Relaxed structures: Zn0.4375Cd0.5625Se/Cd0.0625Mg0.9375S0.6875Se0.3125 on Zn0.375Cd0.625Se(001)

Each layer is strained to the substrate's lattice, and an alloy is one quasirandom cell.

Bulk Cd0.0625Mg0.9375S0.6875Se0.3125, strained in its (001) plane (1 Cd, 15 Mg, 11 S and 5 Se atoms), relaxed in r2SCAN+rVV10:
32
Lattice="8.4004 0 0 0 8.4004 0 0 0 10.9009" pbc="T T T"
Mg 4.28 -0.001 0.555
Mg 4.2 4.213 0.65
Cd 8.355 8.395 0.605
Mg 8.398 4.176 0.691
Se 2.18 0.011 2.02
S 6.235 0.008 2.031
S 2.113 4.188 1.967
S 6.283 4.189 1.99
Mg 2.103 6.217 3.338
Mg 6.288 6.293 3.312
Mg 6.218 2.104 3.354
Mg 2.159 2.184 3.387
S 4.192 2.13 4.779
Se 8.389 2.129 4.752
Se 4.198 6.279 4.798
Se 8.396 6.284 4.78
Mg 4.127 0.075 6.148
Mg 0.064 0.023 6.201
Mg 4.201 4.135 6.214
Mg 8.396 4.192 6.272
S 6.282 4.18 7.538
S 2.109 0.019 7.575
Se 6.284 0.008 7.558
S 2.117 4.191 7.55
Mg 2.111 2.116 8.892
Mg 6.294 2.166 8.928
Mg 6.297 6.217 8.897
Mg 2.117 6.295 8.87
S 4.201 2.132 10.218
S 0.005 2.175 10.172
S 0.007 6.205 10.171
S 4.206 6.277 10.202

A superlattice of the two layers (16 Cd, 22 Mg, 15 S, 33 Se and 10 Zn atoms), relaxed in r2SCAN:
96
Lattice="8.4004 0 0 0 8.4004 0 0 0 33.9712" pbc="T T T"
Cd 4.168 0.074 0.618
Zn 0.011 0.031 0.668
Cd 4.185 4.121 0.741
Zn 8.399 4.165 0.708
Se 6.388 0.015 2.041
Se 1.993 0.109 2.123
Se 6.417 4.189 2.138
Se 1.968 4.086 2.193
Zn 2.028 2.069 3.608
Cd 2.049 6.324 3.618
Cd 6.35 2.063 3.686
Cd 6.355 6.341 3.65
Se 4.057 2.092 5.005
Se 4.194 6.299 5.147
Se 0.134 1.983 5.167
Se 0.012 6.427 5.29
Cd 0.041 4.166 6.642
Zn 0.052 0.046 6.678
Cd 4.152 0.044 6.678
Cd 4.141 4.148 6.667
Se 6.423 0.125 8.06
Se 1.978 0.001 8.198
Se 6.309 4.089 8.17
Se 2.073 4.203 8.304
Zn 6.378 2.074 9.548
Zn 2.042 2.074 9.559
Zn 2.034 6.33 9.57
Cd 6.389 6.339 9.561
Se 4.208 2.054 10.748
Se 4.092 6.337 10.874
Se 0.013 2.088 10.988
Se 0.134 6.312 11.123
Cd 4.145 4.153 12.326
Zn 0.053 0.047 12.413
Cd 4.152 0.044 12.434
Zn 0.057 4.154 12.379
Se 6.398 4.2 13.7
Se 6.418 0.002 13.779
Se 1.985 0.125 13.939
Se 2.006 4.077 13.881
Cd 6.325 2.133 15.322
Cd 6.346 6.27 15.318
Zn 2.066 2.12 15.377
Cd 2.061 6.284 15.351
Se 4.107 2.122 16.772
Se 0.087 2.185 16.831
Se 4.219 6.285 16.876
Se 8.385 6.225 16.968
Mg 4.253 0.029 18.252
Mg 4.193 4.175 18.319
Cd 8.361 0.052 18.365
Mg 0.001 4.158 18.445
S 6.205 0.036 19.736
S 2.134 4.175 19.685
S 6.26 4.158 19.685
Se 2.196 0.023 19.761
Mg 2.117 6.213 21.036
Mg 6.274 6.287 20.968
Mg 6.215 2.11 21.076
Mg 2.177 2.189 21.115
Se 8.394 2.123 22.444
Se 8.385 6.273 22.431
S 4.2 2.127 22.49
Se 4.209 6.27 22.474
Mg 4.135 0.055 23.813
Mg 4.203 4.142 23.886
Mg 8.398 4.198 23.935
Mg 0.064 8.398 23.86
S 2.115 0.007 25.219
Se 6.285 0.007 25.209
S 2.12 4.188 25.198
S 6.281 4.188 25.189
Mg 2.122 2.109 26.523
Mg 6.276 6.222 26.537
Mg 2.129 6.287 26.5
Mg 6.282 2.173 26.558
S 0.005 2.183 27.766
S 0.006 6.212 27.754
S 4.199 6.271 27.847
S 4.2 2.126 27.861
Mg 4.266 8.392 29.098
Cd 8.347 8.398 29.077
Mg 0.005 4.195 29.153
Mg 4.197 4.206 29.191
Se 2.144 0.003 30.521
S 2.082 4.193 30.466
S 6.321 4.2 30.466
S 6.254 8.398 30.531
Mg 6.27 2.118 31.802
Mg 2.059 6.218 31.833
Mg 6.343 6.281 31.8
Mg 2.125 2.179 31.862
S 4.211 2.141 33.109
Se 4.202 6.258 33.171
Se 8.385 2.116 33.284
Se 0.004 6.283 33.354
